Relaxed surfaces of Zr5Sc2O13 (P1)

Miller indices refer to the conventional cell with roughly a = 8.0 Å, b = 8.0 Å, c = 8.0 Å, alpha = 73.4°, beta = 73.4°, gamma = 73.4°. A slab's termination, or an adsorbate's site, needn't be the most stable one. Unless it was free, the lattice is the bulk crystal's, which may come from another functional.

A (-112) slab (104 O, 16 Sc and 40 Zr atoms), relaxed in r2SCAN with the first 73 atoms held:
160
Lattice="12.4527 0 0 -2.9361 12.4989 0 0 0 25.9044" pbc="T T F"
O 5.992 3.358 10.627
O 0.032 0.259 10.661
O 9.206 1.688 10.688
O 3.224 5.259 10.661
O 2.963 8.984 10.684
O 0.161 3.53 10.848
O 0.052 7.216 10.956
O 6.59 10.647 10.962
Sc 2.16 0.158 11.202
Sc 2.201 3.48 11.288
Sc 5.068 9.025 11.294
Zr 2.239 7.097 11.42
Zr 8.353 7.175 11.409
O 9.337 9.043 11.406
Zr 11.261 1.977 11.455
Sc 8.117 3.428 11.477
Zr 5.203 5.216 11.476
Zr -0.933 9.208 11.528
Zr 8.663 10.99 11.494
Zr 5.458 12.424 11.486
O 7.354 5.342 11.634
Zr 2.142 10.808 11.599
Zr 5.045 1.745 11.73
Zr -0.762 5.325 11.687
O 10.19 3.795 11.953
O 4.277 7.137 11.972
O 4.167 10.846 12.012
O 7.147 1.605 12.226
O 10.476 0.2 12.293
O 1.286 5.339 12.307
O 10.216 6.64 12.314
O 0.993 9.204 12.305
O -1.756 11.034 12.291
O 1.606 1.704 12.405
O 4.048 3.595 12.385
O 1.019 12.496 12.512
O 5.533 8.989 13.392
O 11.682 2.387 13.531
O 5.362 5.42 13.534
O 7.824 7.269 13.491
O 8.09 3.597 13.63
O 2.223 7.371 13.607
O -1.055 8.8 13.634
O 8.183 10.47 13.573
O 5.415 12.371 13.607
O 2.352 10.642 13.794
O 5.179 1.829 13.902
O -0.735 5.26 13.908
Sc 4.351 7.27 14.148
Sc 10.195 3.638 14.24
Sc 4.392 10.592 14.234
Zr 7.367 1.71 14.367
Zr 1.027 1.788 14.355
O 2.012 3.656 14.352
Zr 1.337 5.603 14.44
Zr 10.585 7.037 14.432
Zr 0.999 9.089 14.402
Sc -2.145 10.54 14.423
Zr 7.394 12.328 14.422
Zr 4.194 3.821 14.474
Zr 7.269 5.421 14.545
Zr 1.429 12.437 14.633
O -2.907 12.454 14.58
Zr 7.236 8.857 14.676
O 9.404 1.75 14.918
O -0.071 10.907 14.899
O 9.295 5.459 14.958
O 3.371 5.647 15.238
O 0.214 7.312 15.24
O 9.338 8.717 15.172
O 2.891 1.253 15.26
O 6.12 3.817 15.252
O 3.477 12.451 15.253
O -1.957 10.571 7.517
O 10.295 3.579 7.639
O 10.52 7.183 7.642
O 0.794 1.902 7.717
O 0.467 5.434 7.682
O 7.273 5.528 7.665
O 4.415 0.803 7.826
O 4.289 7.145 7.807
O 7.414 8.992 7.819
O 10.321 0.049 7.93
O 4.454 3.737 7.939
O 0.843 8.84 7.946
O 7.241 1.972 8.019
O 2.785 10.739 8.17
Sc 9.426 5.463 8.318
Sc 9.472 8.85 8.286
Sc 2.894 1.909 8.424
Zr 6.097 0.117 8.523
Zr 6.437 3.908 8.53
Zr -0.23 10.504 8.454
Zr 12.378 0.236 8.565
Zr 9.325 2.073 8.569
Zr -0.036 3.711 8.59
Zr 3.439 5.4 8.634
Zr 6.314 7.408 8.61
Sc 3.045 8.762 8.568
Zr -0.117 7.081 8.671
Zr 6.652 10.738 8.823
O 2.006 0.013 9.043
O 2.032 3.749 9.077
O 5.139 9.243 9.083
O 11.296 1.981 9.346
O 2.075 6.969 9.276
O 8.437 3.865 9.431
O 8.607 7.068 9.391
O 8.642 10.735 9.406
O 5.162 12.148 9.371
O 5.426 5.627 9.459
O -1.277 9.004 9.482
O 11.157 5.356 9.616
O 5.619 0.116 10.504
O 3.351 1.851 10.471
O 0.286 10.766 10.495
O 6.529 7.788 10.658
O 3.75 8.895 15.383
O 6.216 10.764 15.397
O 6.093 7.205 15.455
O 7.352 1.938 16.445
O 10.647 3.645 16.448
O 10.637 0.053 16.479
O 0.813 1.943 16.496
O 3.976 3.374 16.517
O 0.975 5.108 16.453
O 1.266 9.371 16.513
O 7.454 5.398 16.601
O 10.549 6.939 16.565
O -2.21 10.686 16.597
O 7.452 9.077 16.843
O 1.322 12.382 16.819
Sc -0.199 10.758 17.081
Zr 2.908 1.723 17.246
Sc 9.389 1.992 17.164
Sc 9.397 5.253 17.225
Zr 6.328 3.612 17.332
Sc 3.059 5.075 17.325
Zr 9.59 8.659 17.262
Zr 3.219 8.908 17.301
Zr 6.335 0.26 17.367
Zr 0.132 7.016 17.386
Zr 6.466 7.086 17.512
Zr 6.662 11.037 17.467
Zr 12.367 0.158 17.666
Zr -0.017 3.61 17.665
O 2.191 7.079 17.813
O 8.416 0.102 17.934
O 5.199 5.383 17.889
O 3.428 10.78 17.884
O 8.394 3.576 18.044
O 5.049 8.379 18.038
O -0.896 8.815 17.986
O 1.923 0.065 18.101
O 5.449 1.908 18.197
O 8.474 7.141 18.188
O 2.041 3.439 18.252
O 11.467 1.866 18.371
O -0.693 5.424 18.384
O 8.302 11.208 18.56

A (2-11) slab (104 O, 16 Sc and 40 Zr atoms), relaxed in r2SCAN with the first 73 atoms held:
160
Lattice="12.4751 0 0 2.9383 12.4998 0 0 0 25.8858" pbc="T T F"
O 1.756 6.741 10.618
O 14.531 10.615 10.626
O 5.003 1.853 10.698
O 8.298 3.236 10.664
O 11.481 4.919 10.666
O 4.913 5.078 10.87
O 5.043 8.768 10.947
O 10.93 12.181 10.933
Sc 2.913 1.675 11.198
Zr 2.844 5.085 11.313
O 8.172 10.609 11.33
Sc 12.433 10.577 11.272
Zr 6.264 3.483 11.435
Zr 9.41 4.98 11.417
Zr 9.123 8.81 11.422
Sc 5.903 0.026 11.479
Zr 9.064 1.454 11.484
Zr 12.31 6.828 11.451
Zr 2.938 8.872 11.534
Sc 6.006 10.792 11.503
O 10.119 6.913 11.604
Zr 2.938 12.412 11.583
Zr 5.814 6.904 11.692
Zr 12.462 3.328 11.75
O 7.33 5.332 11.928
O 13.308 8.723 11.95
O 13.37 12.402 12.065
O 3.737 6.94 12.231
O 3.993 10.692 12.239
O 3.853 0.105 12.326
O 7.033 1.74 12.258
O 10.34 3.198 12.254
O 7.334 8.144 12.326
O 3.397 3.297 12.386
O 13.453 5.174 12.37
O 1.087 1.551 12.504
O 11.975 10.578 13.381
O 5.851 3.886 13.518
O 12.115 7.032 13.499
O 9.684 8.856 13.486
O 9.095 1.353 13.559
O 9.395 5.227 13.566
O 2.805 8.965 13.638
O 6.1 10.348 13.605
O 9.283 12.031 13.607
O 15.19 12.19 13.811
O 12.381 3.38 13.888
O 5.794 6.793 13.874
Sc 13.19 8.787 14.138
Sc 7.296 5.19 14.212
O 3.035 5.221 14.271
Zr 13.121 12.197 14.254
Zr 7.173 1.44 14.391
Zr 3.986 3.423 14.363
Sc 13.344 5.404 14.443
Sc 3.705 7.138 14.42
Zr 6.865 8.566 14.425
Zr 4.066 10.595 14.376
Zr 7.212 12.092 14.357
O 4.982 1.525 14.545
Zr 10.276 3.484 14.474
Zr 10.277 7.025 14.524
Zr 0.677 1.516 14.632
Zr 10.264 10.439 14.691
O 8.172 3.336 14.891
O 5.132 12.444 14.868
O 8.233 7.014 15.006
O 11.076 1.552 15.172
O 11.332 5.304 15.18
O 4.835 8.852 15.199
O 8.142 10.31 15.195
O 2.198 2.756 15.266
O 14.13 7.217 15.266
O 6.772 12.02 7.354
O 7.124 5.255 7.622
O 13.616 8.617 7.606
O 4.251 3.503 7.717
O 10.164 7.137 7.675
O 6.917 8.826 7.654
O 4.419 7.038 7.791
O 9.959 10.547 7.821
O 14.319 12.231 7.921
O 7.234 1.564 7.955
O 0.884 1.697 7.979
O 13.176 5.13 8.009
O 4.038 10.517 8.038
O 10.384 3.431 8.082
Sc 8.077 6.965 8.287
Zr 7.841 10.559 8.25
Sc 2.176 3.409 8.433
Zr 5.047 12.351 8.379
Zr 11.335 1.623 8.519
Sc 8.212 3.683 8.536
Sc 11.13 5.439 8.524
Zr 14.407 10.26 8.494
Zr 5.241 1.902 8.631
Zr 5.164 5.309 8.557
Zr 1.685 6.88 8.59
Zr 10.89 8.83 8.668
Zr 5.096 8.7 8.769
Zr 10.831 12.277 8.815
O 12.304 10.603 9.044
O 3.186 1.566 9.068
O 3.055 5.212 9.192
O 6.258 3.575 9.325
O 8.792 12.336 9.325
O 9.462 1.076 9.417
O 9.079 5.428 9.402
O 12.132 7.22 9.357
O 2.976 8.56 9.411
O 8.89 8.644 9.38
O 6.224 10.64 9.475
O 6.334 6.951 9.601
O 4.648 12.446 10.428
O 11.844 1.687 10.506
O 1.671 3.391 10.463
O 10.983 9.255 10.737
O 11.385 8.712 15.449
O 13.679 10.482 15.398
O 11.286 12.313 15.383
O 6.731 5.216 16.305
O 6.823 1.678 16.438
O 4.275 3.546 16.449
O 13.516 4.955 16.45
O 4.054 6.704 16.467
O 6.945 8.591 16.527
O 3.777 10.828 16.496
O 7.18 12.256 16.501
O 10.196 3.602 16.583
O 10.117 6.81 16.698
O 0.76 1.342 16.757
O 10.095 10.549 16.831
Sc 5.19 12.302 17.052
Sc 8.109 3.415 17.175
Zr 11.55 5.124 17.211
Zr 1.915 3.156 17.274
Zr 2.069 6.688 17.284
Zr 8.008 6.758 17.268
Zr 4.953 8.613 17.311
Zr 7.942 10.324 17.291
Zr 14.263 10.459 17.322
Sc 7.843 0.137 17.421
Sc 11.099 1.763 17.359
Zr 11.002 8.633 17.486
Zr 5.109 1.696 17.623
Zr 5.071 5.094 17.592
O 14.047 12.294 17.83
O 9.041 1.675 17.863
O 12.461 6.91 17.882
O 2.868 8.596 17.867
O 5.959 10.407 17.995
O 3.063 1.624 18.052
O 12.382 3.409 18.081
O 12.521 9.74 18.066
O 2.945 5.066 18.213
O 8.595 5.14 18.165
O 5.923 6.983 18.239
O 8.968 8.644 18.151
O 6.069 0.108 18.395
O 5.96 3.393 18.394

A (12-1) slab (104 O, 16 Sc and 40 Zr atoms), relaxed in r2SCAN with the first 74 atoms held:
160
Lattice="12.472 0 0 2.9547 12.4833 0 0 0 25.906" pbc="T T F"
O 11.491 4.928 10.605
O 1.755 6.738 10.647
O 10.966 9.317 10.634
O 4.962 1.832 10.725
O 8.348 3.278 10.651
O 14.539 10.62 10.675
O 4.888 5.096 10.871
O 5.046 8.777 10.98
O 10.925 12.204 10.954
Zr 2.865 1.717 11.183
Sc 12.433 10.589 11.243
Zr 2.826 5.082 11.3
O 8.168 10.619 11.329
Zr 12.277 6.775 11.423
Zr 5.911 0.079 11.503
Zr 9.104 1.554 11.505
Sc 6.28 3.573 11.479
Sc 9.373 4.983 11.48
Zr 9.201 8.751 11.477
Zr 2.956 8.887 11.491
Zr 5.992 10.71 11.523
O 10.128 6.906 11.568
Zr 15.377 12.394 11.646
Sc 12.406 3.328 11.731
Zr 5.844 6.898 11.698
O 7.319 5.377 11.976
O 13.289 8.708 11.99
O 13.348 12.403 12.077
O 3.826 0.107 12.27
O 7.039 1.791 12.26
O 10.329 3.193 12.31
O 3.744 6.945 12.277
O 7.3 8.221 12.332
O 4.009 10.674 12.28
O 3.369 3.282 12.427
O 13.442 5.156 12.38
O 1.128 1.54 12.515
O 12.024 10.549 13.391
O 12.114 6.983 13.523
O 9.671 8.81 13.522
O 9.081 1.362 13.592
O 5.82 3.941 13.579
O 9.393 5.243 13.62
O 6.157 10.385 13.596
O 9.3 12.035 13.551
O 2.771 8.939 13.67
O 15.169 12.203 13.816
O 12.372 3.401 13.926
O 5.779 6.828 13.899
Zr 13.145 8.824 14.128
Sc 7.287 5.213 14.189
Zr 13.107 12.189 14.246
O 3.022 5.242 14.275
Zr 7.131 1.399 14.368
Zr 4.055 3.375 14.422
Zr 10.282 3.511 14.436
Zr 3.72 7.186 14.448
Sc 4.088 10.68 14.424
Sc 7.181 12.09 14.425
O 4.982 1.53 14.513
Zr 13.318 5.334 14.469
Zr 6.912 8.661 14.45
Zr 0.698 1.522 14.643
Zr 10.231 7.017 14.591
Sc 10.214 10.435 14.676
O 2.173 0.001 14.921
O 8.143 3.331 14.936
O 8.202 7.027 15.023
O 11.071 1.568 15.222
O 11.335 5.298 15.226
O 14.107 7.214 15.215
O 4.848 8.898 15.205
O 2.154 2.844 15.277
O 8.138 10.3 15.255
O 6.836 11.817 7.396
O 7.105 8.678 7.484
O 7.207 5.142 7.63
O 10.083 6.923 7.594
O 4.233 3.488 7.726
O 4.353 6.93 7.748
O 13.047 2.452 7.839
O 13.408 8.732 7.787
O 7.195 1.64 7.925
O 13.124 5.306 7.941
O 4.161 10.279 7.896
O 10.037 10.525 7.894
O 10.282 3.525 8.054
Zr 8.106 6.981 8.267
Zr 7.972 10.329 8.271
O 15.097 12.317 8.302
Sc 2.132 3.488 8.396
Zr 5.123 11.946 8.419
Zr 11.111 5.45 8.534
Zr 11.443 1.669 8.595
Zr 5.185 1.914 8.636
Zr 8.21 3.588 8.596
Zr 5.074 5.293 8.625
Zr 1.678 6.983 8.619
Sc 11.423 9.057 8.589
Sc 14.582 10.294 8.571
Sc 5.049 8.56 8.692
Zr 10.846 12.286 8.827
O 3.059 1.53 9.03
O 12.416 10.849 9.045
O 3.012 5.237 9.195
O 9.415 1.199 9.335
O 6.218 3.539 9.367
O 9.05 5.423 9.436
O 12.094 7.219 9.376
O 2.983 8.552 9.417
O 8.818 12.357 9.356
O 8.661 8.563 9.491
O 6.264 10.494 9.465
O 6.312 6.88 9.556
O 1.718 3.388 10.462
O 4.761 12.307 10.508
O 11.845 1.679 10.561
O 13.679 10.453 15.412
O 11.307 12.295 15.403
O 11.415 8.716 15.46
O 6.797 5.193 16.312
O 6.817 1.573 16.426
O 4.288 3.488 16.483
O 13.507 4.997 16.486
O 4.022 6.714 16.455
O 6.935 8.582 16.545
O 10.167 3.592 16.619
O 3.759 10.869 16.552
O 7.252 12.295 16.594
O 10.062 6.811 16.695
O 0.722 1.338 16.759
O 10.065 10.612 16.913
Sc 5.21 12.299 17.058
Zr 7.973 3.53 17.175
Zr 1.993 3.29 17.332
Sc 11.523 5.199 17.256
Zr 7.952 6.802 17.27
Zr 4.915 8.633 17.336
Zr 7.934 10.282 17.29
Zr 14.303 10.458 17.348
Zr 11.176 1.848 17.355
Sc 2.027 6.663 17.365
Zr 7.846 0.064 17.461
Zr 11.045 8.6 17.513
Zr 5.057 1.719 17.613
Sc 5.005 5.166 17.563
O 9.027 1.682 17.904
O 12.407 7.008 17.875
O 2.856 8.645 17.869
O 14.023 12.349 17.86
O 12.472 9.892 18.045
O 5.952 10.409 17.999
O 3.053 1.654 18.093
O 12.374 3.368 18.111
O 2.926 4.975 18.216
O 8.552 5.128 18.21
O 5.915 7.01 18.215
O 8.974 8.625 18.156
O 6.143 3.353 18.269
O 6.202 0.247 18.529

A (111) slab (52 O, 8 Sc and 20 Zr atoms), relaxed in r2SCAN with the first 37 atoms held:
80
Lattice="9.5584 0 0 4.7646 8.2794 0 0 0 25.5498" pbc="T T F"
O 7.331 0.304 10.591
O 1.372 1.741 10.616
O 5.595 6.214 10.581
O 4.752 2.731 10.691
Zr 13.067 6.717 11.028
Zr 8.831 1.862 11.051
Zr 6.746 7.957 11.125
Zr 9.532 5.446 11.257
Zr 5.468 0.858 11.385
Zr 5.993 4.337 11.37
Sc 2.772 3.042 11.457
O 14.302 8.262 11.664
O 3.428 0.937 11.897
O 6.969 2.466 11.856
O 3.913 4.822 11.851
O 7.664 5.415 12.215
O 10.529 3.977 12.255
O 10.379 7.137 12.255
O 9.045 1.897 13.294
O 12.876 6.877 13.309
O 6.629 7.719 13.309
O 5.496 1.099 13.543
O 5.812 4.148 13.545
O 3.002 2.985 13.584
Sc 3.313 0.909 14.049
Zr 7.114 2.451 14.046
Zr 3.838 4.896 14.05
Sc 10.453 3.332 14.184
Sc 7.218 5.836 14.188
Zr 10.961 7.385 14.229
Zr 4.784 8.272 14.266
O 8.452 4.055 14.687
O 11.334 5.311 14.707
O 8.867 7.135 14.692
O 7.583 0.562 14.96
O 1.434 1.38 14.995
O 5.217 6.283 14.975
O 3.329 1.352 7.606
O 6.637 2.221 7.639
O 4.211 4.644 7.608
O 10.306 3.746 7.692
O 7.68 5.823 7.719
O 10.647 6.948 7.719
Sc 8.113 3.672 8.26
Zr 11.814 5.215 8.252
Zr 8.618 7.591 8.255
Sc 7.117 0.332 8.493
Zr 1.485 1.941 8.526
Zr 4.804 2.759 8.513
Sc 5.674 6.019 8.485
O 8.925 1.606 8.847
O 13.216 6.873 8.851
O 6.491 8.042 8.859
O 5.216 0.723 9.246
O 6.256 4.179 9.247
O 2.766 3.356 9.272
O 8.763 3.841 10.17
O 11.336 5.673 10.159
O 8.508 7.029 10.185
O 3.891 1.079 16.015
O 3.776 4.24 15.962
O 6.697 2.666 16.072
O 10.386 3.502 16.294
O 7.387 5.815 16.287
O 10.924 7.281 16.36
O 14.206 8.252 16.43
Zr 8.376 3.975 16.81
Zr 8.756 7.415 16.804
Zr 11.542 5.277 16.861
Sc 7.353 0.78 17.036
Zr 1.258 1.546 17.107
Zr 5.412 6.276 17.12
Zr 4.674 2.727 17.33
O 9.546 5.529 17.636
O 8.833 2.143 17.74
O 6.873 7.879 17.685
O 13.022 6.195 17.79
O 5.76 4.421 17.905
O 5.639 1.111 18.023
O 2.744 2.641 17.998
